Relaxed crystal structures

AlSiO2N (Cc), relaxed in r2SCAN:
{"group": "Cc", "cell": {"a": 8.773, "b": 4.682, "c": 5.29, "beta": 111.89}, "sites": [["Al", "4a", 0.355, 0.6992, 0.065], ["Si", "4a", 0.1679, 0.8465, 0.4511], ["N", "4a", 0.2743, 0.0027, 0.7681], ["O", "4a", 0.4756, 0.5382, 0.8636], ["O", "4a", 0.1729, 0.4931, 0.9445]]}

AlSiO2N (Cc), relaxed in r2SCAN:
{"group": "Cc", "cell": {"a": 8.021, "b": 4.886, "c": 5.336, "beta": 125.53}, "sites": [["Al", "4a", 0.355, 0.7321, 0.065], ["Si", "4a", 0.1534, 0.7473, 0.4235], ["O", "4a", 0.2413, 0.07, 0.7526], ["N", "4a", 0.4036, 0.6238, 0.7562], ["O", "4a", 0.0949, 0.5801, 0.7853]]}

AlPON2 (C2/c), relaxed in r2SCAN:
{"group": "C2/c", "cell": {"a": 9.017, "b": 8.411, "c": 4.805, "beta": 101.75}, "sites": [["Al", "4e", 0, 0.9143, 0.25], ["Al", "4e", 0, 0.2764, 0.25], ["P", "8f", 0.2998, 0.085, 0.1903], ["N", "8f", 0.1176, 0.0958, 0.1331], ["O", "8f", 0.3813, 0.2315, 0.3624], ["N", "8f", 0.36, 0.0702, 0.8892]]}

AlPON2 (Cc), relaxed in r2SCAN:
{"group": "Cc", "cell": {"a": 9.018, "b": 5.625, "c": 4.821, "beta": 91.73}, "sites": [["P", "4a", 0.177, 0.1472, 0.282], ["Al", "4a", 0.8234, 0.1526, 0.301], ["N", "4a", 0.2156, 0.1043, 0.6165], ["N", "4a", 0.7781, 0.1458, 0.668], ["O", "4a", 0.0112, 0.2011, 0.236]]}

AlCO2N (C2/c), relaxed in r2SCAN:
{"group": "C2/c", "cell": {"a": 10.396, "b": 8.508, "c": 4.375, "beta": 102.77}, "sites": [["Al", "4e", 0, 0.9409, 0.25], ["Al", "4e", 0, 0.2692, 0.25], ["C", "8f", 0.3709, 0.0667, 0.2175], ["O", "8f", 0.0896, 0.1047, 0.1186], ["O", "8f", 0.3867, 0.2018, 0.3488], ["N", "8f", 0.3736, 0.0656, 0.8951]]}

AlCO2N (C2/c), relaxed in r2SCAN:
{"group": "C2/c", "cell": {"a": 8.691, "b": 7.869, "c": 5.213, "beta": 109.02}, "sites": [["Al", "4e", 0, 0.9053, 0.25], ["Al", "4e", 0, 0.2881, 0.25], ["C", "8f", 0.2862, 0.09, 0.2589], ["N", "8f", 0.1244, 0.1018, 0.1551], ["O", "8f", 0.3809, 0.2238, 0.3628], ["O", "8f", 0.3563, 0.0518, 0.786]]}

AlBO3 (C2/c), relaxed in PBE0:
{"group": "C2/c", "cell": {"a": 8.454, "b": 7.961, "c": 4.526, "beta": 101.95}, "sites": [["Al", "4e", 0, 0.8985, 0.25], ["Al", "4e", 0, 0.2943, 0.25], ["B", "8f", 0.3033, 0.085, 0.2056], ["O", "8f", 0.1212, 0.091, 0.138], ["O", "8f", 0.3781, 0.2288, 0.3682], ["O", "8f", 0.3539, 0.0637, 0.903]]}
